Relaxed structures: Pnma TiB(001) on P4/mmm FeNi(101)

3 cells of TiB(001) on 5 of FeNi(101), with [110] along [12-1]; the film is strained by +0.4% and −3.4% in the plane and +0.8% along its normal. The learned potential PET-MAD placed the film on the substrate, for up to three pairs of terminations. DFT then relaxed up to 6 Å on each side of the interface, with the rest of the substrate held and the rest of the film rigid, and the same atoms of each slab alone.

The interface (36 B, 30 Fe, 30 Ni and 36 Ti atoms), relaxed in r2SCAN+rVV10:
132
Lattice="-4.9959 4.3291 0 -7.4938 -4.3291 0 0 0 38.4" pbc="T T F"
Fe -6.245 -3.598 6.902
Ni -9.992 -1.434 6.902
Ni -7.494 -1.434 6.902
Ni -4.996 -1.434 6.902
Ni -2.498 -1.434 6.902
Fe -8.743 0.731 6.902
Fe -6.245 0.731 6.902
Fe -3.747 0.731 6.902
Fe -1.249 0.731 6.902
Ni -4.996 2.895 6.902
Ni -7.494 -4.322 8.942
Fe -8.743 -2.157 8.942
Fe -6.245 -2.157 8.942
Fe -3.747 -2.157 8.942
Ni -9.992 0.007 8.942
Ni -7.494 0.007 8.942
Ni -4.996 0.008 8.942
Ni -2.498 0.008 8.942
Fe -6.245 2.172 8.942
Fe -3.747 2.172 8.942
Ni -7.494 -2.88 10.982
Ni -4.996 -2.88 10.982
Fe -11.241 -0.716 10.982
Fe -8.743 -0.716 10.982
Fe -6.245 -0.716 10.982
Fe -3.747 -0.716 10.982
Fe -1.249 -0.716 10.982
Ni -7.494 1.449 10.982
Ni -4.996 1.449 10.982
Ni -2.498 1.449 10.982
Fe -6.255 -3.611 13.037
Ni -10.008 -1.454 13.046
Ni -7.526 -1.429 13.048
Ni -5.027 -1.442 12.991
Ni -2.506 -1.421 12.997
Fe -8.769 0.717 13.001
Fe -6.286 0.736 13.035
Fe -3.775 0.726 13.014
Fe -1.259 0.75 13.025
Ni -5.016 2.898 13.04
Fe -8.75 2.15 14.943
Fe -6.319 -2.179 15.043
Ni -5.067 -0.034 15.006
Ni -2.502 0.012 15.02
Ni -10.007 -0.021 15.066
Ni -7.576 0.012 15.12
Ni -0.065 0.029 15.082
Fe -3.785 2.132 15.082
Fe -6.287 2.168 15.091
Fe -8.793 -2.142 15.211
Ni -4.992 -2.798 16.924
Fe -3.717 -0.778 16.855
Fe -11.305 -0.658 16.955
Ni -5.062 1.324 17.027
Fe -6.405 -0.684 17.078
Ni -2.562 1.321 17.211
Fe -6.215 3.522 17.223
Ni -7.582 1.455 17.303
Ni -7.568 -2.91 17.351
Fe -8.869 -0.753 17.456
B -6.134 1.353 18.761
B -7.024 -1.552 18.869
B -0.205 -0.063 18.87
Ti -4.824 -0.553 19.021
Ti -10.657 0.937 19.028
Ti -3.991 2.343 19.004
Ti -8.769 -2.638 19.854
Ti -2.108 -1.177 19.867
Ti -7.92 0.278 19.892
B -4.183 -2.226 20.391
B -9.99 -0.788 20.362
B -3.353 0.658 20.384
Ti -6.266 -1.698 21.193
B -4.091 -0.693 21.2
Ti -12.091 -0.259 21.188
B -9.917 0.744 21.193
Ti -5.445 1.187 21.167
B -3.255 2.194 21.179
Ti -9.103 -1.005 22.409
Ti -2.441 0.438 22.407
Ti -8.268 1.886 22.41
B -7.827 -2.868 22.505
B -6.997 0.021 22.499
B -6.161 2.907 22.501
B -7.06 -1.516 23.394
B -0.397 -0.074 23.393
B -6.223 1.37 23.389
Ti -4.939 -0.496 23.515
Ti -10.764 0.947 23.515
Ti -4.101 2.39 23.511
Ti -8.681 -2.662 24.678
Ti -7.848 0.224 24.678
Ti -7.015 3.11 24.678
B -4.146 -2.239 24.788
B -9.975 -0.795 24.788
B -3.314 0.647 24.788
B -4.078 -0.703 25.691
B -9.907 0.74 25.691
B -3.246 2.183 25.691
Ti -6.202 -1.721 25.805
Ti -12.031 -0.277 25.805
Ti -5.369 1.165 25.805
Ti -9.133 -0.996 26.954
Ti -2.472 0.447 26.954
Ti -8.301 1.89 26.954
B -7.828 -2.866 27.063
B -6.995 0.02 27.063
B -6.162 2.906 27.063
B -7.072 -1.514 27.961
B -0.411 -0.071 27.961
B -6.24 1.372 27.961
Ti -4.957 -0.491 28.098
Ti -10.785 0.952 28.098
Ti -4.124 2.395 28.098
Ti -8.693 -2.659 29.219
Ti -7.86 0.227 29.219
Ti -7.028 3.113 29.219
B -4.17 -2.23 29.375
B -9.999 -0.787 29.375
B -3.337 0.656 29.375
B -4.078 -0.699 30.22
B -9.906 0.744 30.22
B -3.245 2.187 30.22
Ti -6.216 -1.731 30.505
Ti -12.045 -0.288 30.505
Ti -5.383 1.155 30.505
B -7.975 -2.829 31.384
B -7.142 0.058 31.384
B -6.309 2.943 31.384
Ti -9.066 -0.984 31.499
Ti -2.405 0.459 31.499
Ti -8.233 1.902 31.499

The strained slab of Pnma TiB(001) alone (36 B and 36 Ti atoms), relaxed in r2SCAN+rVV10:
72
Lattice="-4.9959 4.3291 0 -7.4938 -4.3291 0 0 0 25.6" pbc="T T F"
Ti -4.989 -0.536 6.524
Ti -10.818 0.907 6.524
Ti -4.157 2.35 6.524
B -6.904 -1.575 6.684
B -0.243 -0.132 6.684
B -6.071 1.311 6.684
Ti -8.695 -2.672 7.512
Ti -7.862 0.214 7.512
Ti -7.03 3.1 7.512
B -4.173 -2.266 7.814
B -10.001 -0.823 7.814
B -3.34 0.62 7.814
B -4.093 -0.734 8.649
B -9.922 0.709 8.649
B -3.261 2.152 8.649
Ti -6.217 -1.747 8.819
Ti -12.046 -0.304 8.819
Ti -5.385 1.139 8.819
Ti -9.113 -1.031 9.933
Ti -2.452 0.412 9.933
Ti -8.28 1.855 9.933
B -7.839 -2.894 10.068
B -7.006 -0.009 10.068
B -6.174 2.878 10.068
B -7.083 -1.543 10.979
B -0.422 -0.1 10.979
B -6.25 1.343 10.979
Ti -4.941 -0.526 11.068
Ti -10.77 0.917 11.068
Ti -4.109 2.36 11.068
Ti -8.7 -2.688 12.238
Ti -7.867 0.199 12.238
Ti -7.035 3.084 12.238
B -4.166 -2.264 12.347
B -9.994 -0.821 12.347
B -3.333 0.622 12.347
B -4.098 -0.728 13.25
B -9.926 0.715 13.25
B -3.265 2.158 13.25
Ti -6.222 -1.746 13.364
Ti -12.05 -0.303 13.364
Ti -5.389 1.14 13.364
Ti -9.153 -1.022 14.514
Ti -2.492 0.421 14.514
Ti -8.32 1.864 14.514
B -7.847 -2.891 14.623
B -7.015 -0.005 14.623
B -6.182 2.881 14.623
B -7.092 -1.539 15.521
B -0.431 -0.096 15.521
B -6.259 1.347 15.521
Ti -4.976 -0.517 15.658
Ti -10.805 0.926 15.658
Ti -4.144 2.369 15.658
Ti -8.713 -2.685 16.778
Ti -7.88 0.201 16.778
Ti -7.048 3.087 16.778
B -4.19 -2.255 16.935
B -10.018 -0.812 16.935
B -3.357 0.631 16.935
B -4.098 -0.724 17.78
B -9.926 0.719 17.78
B -3.265 2.162 17.78
Ti -6.236 -1.757 18.064
Ti -12.064 -0.314 18.064
Ti -5.403 1.129 18.064
B -7.994 -2.854 18.943
B -7.162 0.032 18.943
B -6.329 2.918 18.943
Ti -9.085 -1.009 19.058
Ti -2.424 0.434 19.058
Ti -8.253 1.877 19.058

The interface (36 B, 30 Fe, 30 Ni and 36 Ti atoms), relaxed in r2SCAN+rVV10:
132
Lattice="-4.9959 4.3291 0 -7.4938 -4.3291 0 0 0 38.4" pbc="T T F"
Fe -6.245 -3.598 6.723
Ni -9.992 -1.434 6.723
Ni -7.494 -1.434 6.723
Ni -4.996 -1.434 6.723
Ni -2.498 -1.434 6.723
Fe -8.743 0.731 6.723
Fe -6.245 0.731 6.723
Fe -3.747 0.731 6.723
Fe -1.249 0.731 6.723
Ni -4.996 2.895 6.723
Ni -7.494 -4.322 8.763
Fe -8.743 -2.157 8.763
Fe -6.245 -2.157 8.763
Fe -3.747 -2.157 8.763
Ni -9.992 0.007 8.763
Ni -7.494 0.007 8.763
Ni -4.996 0.008 8.763
Ni -2.498 0.008 8.763
Fe -6.245 2.172 8.763
Fe -3.747 2.172 8.763
Ni -7.494 -2.88 10.804
Ni -4.996 -2.88 10.804
Fe -11.241 -0.716 10.804
Fe -8.743 -0.716 10.804
Fe -6.245 -0.716 10.804
Fe -3.747 -0.716 10.804
Fe -1.249 -0.716 10.804
Ni -7.494 1.449 10.804
Ni -4.996 1.449 10.804
Ni -2.498 1.449 10.804
Ni -9.992 -1.448 12.827
Ni -7.505 -1.443 12.849
Ni -5.003 -1.443 12.842
Fe -8.743 0.725 12.823
Fe -6.244 0.72 12.835
Fe -3.747 0.711 12.848
Ni -5.003 2.897 12.843
Fe -6.26 -3.604 12.858
Ni -2.5 -1.433 12.854
Fe -1.267 0.733 12.884
Ni -9.988 -0.025 14.825
Fe -3.732 2.142 14.833
Fe -6.283 -2.175 14.882
Ni -7.495 0.015 14.864
Ni -5.006 0.002 14.89
Ni -0.035 -0.007 14.917
Fe -8.762 2.15 14.868
Fe -6.254 2.188 14.876
Fe -8.752 -2.158 14.952
Ni -2.52 -0.02 14.982
Fe -11.244 -0.709 16.811
Ni -10.068 1.359 16.815
Fe -8.672 -0.661 16.937
Fe -6.276 -0.712 16.895
Ni -7.444 1.425 16.903
Ni -5.021 1.521 16.861
Ni -7.513 -2.899 17.039
Fe -3.889 -0.828 16.97
Ni -2.554 1.459 17.01
Fe -1.324 -0.708 17.144
B -8.821 1.626 18.294
B -9.905 -1.347 18.355
B -2.917 0.121 18.429
B -9.608 0.219 18.95
Ti -5.876 -2.171 19.157
B -3.687 -1.218 19.171
Ti -5.065 0.648 19.177
B -2.934 1.645 19.22
Ti -4.381 3.538 19.205
Ti -8.627 -1.569 20.204
Ti -7.787 1.3 20.232
Ti -1.966 -0.108 20.347
B -7.362 -3.409 20.602
B -6.518 -0.538 20.591
B -5.713 2.343 20.623
B -6.606 -2.068 21.402
Ti -10.279 0.391 21.42
B -5.78 0.812 21.418
B -4.937 3.705 21.435
Ti -4.459 -1.056 21.459
Ti -3.643 1.832 21.478
Ti -8.244 -3.201 22.676
B -9.533 -1.342 22.748
Ti -7.421 -0.327 22.656
Ti -6.585 2.557 22.682
B -2.87 0.098 22.759
B -8.701 1.539 22.753
B -9.473 0.193 23.638
B -3.643 -1.253 23.655
B -2.808 1.636 23.656
Ti -5.763 -2.27 23.765
Ti -4.931 0.615 23.772
Ti -4.095 3.503 23.768
Ti -8.68 -1.548 24.935
Ti -2.019 -0.105 24.935
Ti -7.848 1.338 24.935
B -7.386 -3.415 25.045
B -6.553 -0.529 25.045
B -5.721 2.357 25.045
B -6.621 -2.064 25.948
B -5.789 0.822 25.948
B -4.956 3.708 25.948
Ti -4.498 -1.047 26.062
Ti -10.326 0.396 26.062
Ti -3.665 1.839 26.062
Ti -8.224 -3.215 27.216
Ti -7.392 -0.328 27.216
Ti -6.559 2.558 27.216
B -9.527 -1.347 27.312
B -2.866 0.096 27.312
B -8.694 1.539 27.312
B -3.629 -1.256 28.203
B -9.457 0.187 28.203
B -2.796 1.63 28.203
Ti -5.74 -2.277 28.373
Ti -4.907 0.609 28.373
Ti -4.075 3.495 28.373
Ti -8.686 -1.542 29.501
Ti -2.025 -0.099 29.501
Ti -7.853 1.344 29.501
B -7.357 -3.42 29.609
B -6.525 -0.534 29.609
B -5.692 2.352 29.609
B -6.634 -2.06 30.538
B -5.801 0.826 30.538
B -4.968 3.712 30.538
Ti -4.497 -1.07 30.655
Ti -10.326 0.372 30.655
Ti -3.665 1.815 30.655
Ti -8.284 -3.166 31.665
Ti -7.451 -0.28 31.665
Ti -6.619 2.606 31.665

The strained slab of Pnma TiB(001) alone (36 B and 36 Ti atoms), relaxed in r2SCAN+rVV10:
72
Lattice="-4.9959 4.3291 0 -7.4938 -4.3291 0 0 0 26.88" pbc="T T F"
B -9.841 -1.305 6.928
B -3.18 0.138 6.929
B -9.008 1.581 6.928
B -3.802 -1.248 7.367
B -9.631 0.195 7.367
B -2.97 1.638 7.367
Ti -6.009 -2.226 7.579
Ti -5.176 0.66 7.579
Ti -4.343 3.546 7.579
Ti -8.624 -1.576 8.714
Ti -1.963 -0.133 8.714
Ti -7.791 1.31 8.714
B -7.4 -3.428 8.953
B -6.567 -0.542 8.953
B -5.734 2.344 8.953
B -6.619 -2.083 9.784
Ti -4.483 -1.067 9.777
Ti -10.311 0.376 9.777
B -5.786 0.803 9.784
Ti -3.65 1.819 9.777
B -4.954 3.689 9.784
Ti -8.275 -3.22 11.041
Ti -7.443 -0.334 11.041
Ti -6.61 2.552 11.041
B -9.559 -1.352 11.097
B -2.898 0.091 11.097
B -8.726 1.534 11.097
B -3.671 -1.257 12.001
B -9.5 0.186 12.001
B -2.839 1.629 12.001
Ti -5.784 -2.28 12.12
Ti -4.952 0.607 12.12
Ti -4.119 3.493 12.12
Ti -8.704 -1.556 13.285
Ti -2.042 -0.113 13.285
Ti -7.871 1.33 13.285
B -7.409 -3.423 13.395
B -6.577 -0.537 13.395
B -5.744 2.349 13.395
B -6.644 -2.072 14.298
B -5.812 0.814 14.298
B -4.979 3.7 14.298
Ti -4.521 -1.055 14.412
Ti -10.349 0.388 14.412
Ti -3.688 1.831 14.412
Ti -8.248 -3.222 15.566
Ti -7.415 -0.336 15.566
Ti -6.582 2.55 15.566
B -9.55 -1.355 15.662
B -2.889 0.088 15.662
B -8.718 1.531 15.662
B -3.652 -1.263 16.553
B -9.481 0.18 16.553
B -2.819 1.623 16.553
Ti -5.763 -2.285 16.723
Ti -4.931 0.601 16.723
Ti -4.098 3.487 16.723
Ti -8.709 -1.55 17.851
Ti -2.048 -0.107 17.851
Ti -7.877 1.336 17.851
B -7.381 -3.428 17.959
B -6.548 -0.542 17.959
B -5.715 2.344 17.959
B -6.657 -2.068 18.888
B -5.824 0.818 18.888
B -4.992 3.704 18.888
Ti -4.521 -1.078 19.005
Ti -10.349 0.365 19.005
Ti -3.688 1.808 19.005
Ti -8.307 -3.174 20.015
Ti -7.474 -0.288 20.015
Ti -6.642 2.598 20.015

The strained slab of Pnma TiB(001) alone (36 B and 36 Ti atoms), relaxed in r2SCAN+rVV10:
72
Lattice="-4.9959 4.3291 0 -7.4938 -4.3291 0 0 0 25.92" pbc="T T F"
Ti -9.139 -2.288 6.622
Ti -2.478 -0.845 6.622
Ti -8.307 0.598 6.622
B -7.245 -1.246 6.973
B -0.584 0.197 6.973
B -6.413 1.64 6.973
B -7.217 -2.808 7.683
B -6.385 0.078 7.684
B -5.552 2.964 7.684
Ti -5.087 -1.784 7.789
Ti -10.916 -0.341 7.789
Ti -4.255 1.102 7.789
Ti -7.999 -1.061 9.034
B -3.451 -0.634 9.044
Ti -1.338 0.382 9.034
B -9.28 0.809 9.044
Ti -7.167 1.825 9.034
B -2.619 2.252 9.044
B -4.221 -1.986 9.947
B -10.05 -0.543 9.947
B -3.389 0.9 9.947
Ti -6.342 -3.007 10.071
Ti -5.509 -0.121 10.071
Ti -4.676 2.765 10.071
Ti -9.261 -2.282 11.252
Ti -2.6 -0.839 11.252
Ti -8.428 0.604 11.252
B -7.13 -1.268 11.371
B -0.469 0.175 11.371
B -6.297 1.618 11.371
B -7.197 -2.804 12.265
B -6.364 0.083 12.265
B -5.532 2.969 12.265
Ti -5.072 -1.784 12.377
Ti -10.901 -0.341 12.377
Ti -4.24 1.102 12.377
Ti -7.984 -1.062 13.546
Ti -1.323 0.381 13.546
Ti -7.152 1.824 13.546
B -3.45 -0.638 13.656
B -9.278 0.805 13.656
B -2.617 2.248 13.656
B -4.216 -1.989 14.548
B -10.045 -0.546 14.548
B -3.384 0.897 14.548
Ti -6.341 -3.008 14.666
Ti -5.508 -0.122 14.666
Ti -4.676 2.764 14.666
Ti -9.265 -2.284 15.834
Ti -2.603 -0.841 15.834
Ti -8.432 0.602 15.834
B -7.138 -1.265 15.951
B -0.477 0.178 15.951
B -6.305 1.621 15.951
B -7.208 -2.798 16.849
B -6.375 0.088 16.849
B -5.543 2.974 16.849
Ti -5.088 -1.782 16.919
Ti -10.917 -0.339 16.919
Ti -4.255 1.105 16.919
Ti -8 -1.059 18.13
Ti -1.339 0.384 18.13
Ti -7.167 1.827 18.13
B -3.439 -0.647 18.29
B -9.268 0.796 18.29
B -2.607 2.239 18.29
B -4.29 -1.976 18.982
B -10.119 -0.533 18.982
B -3.458 0.91 18.982
Ti -6.221 -3.016 19.263
Ti -5.388 -0.13 19.263
Ti -4.556 2.756 19.263
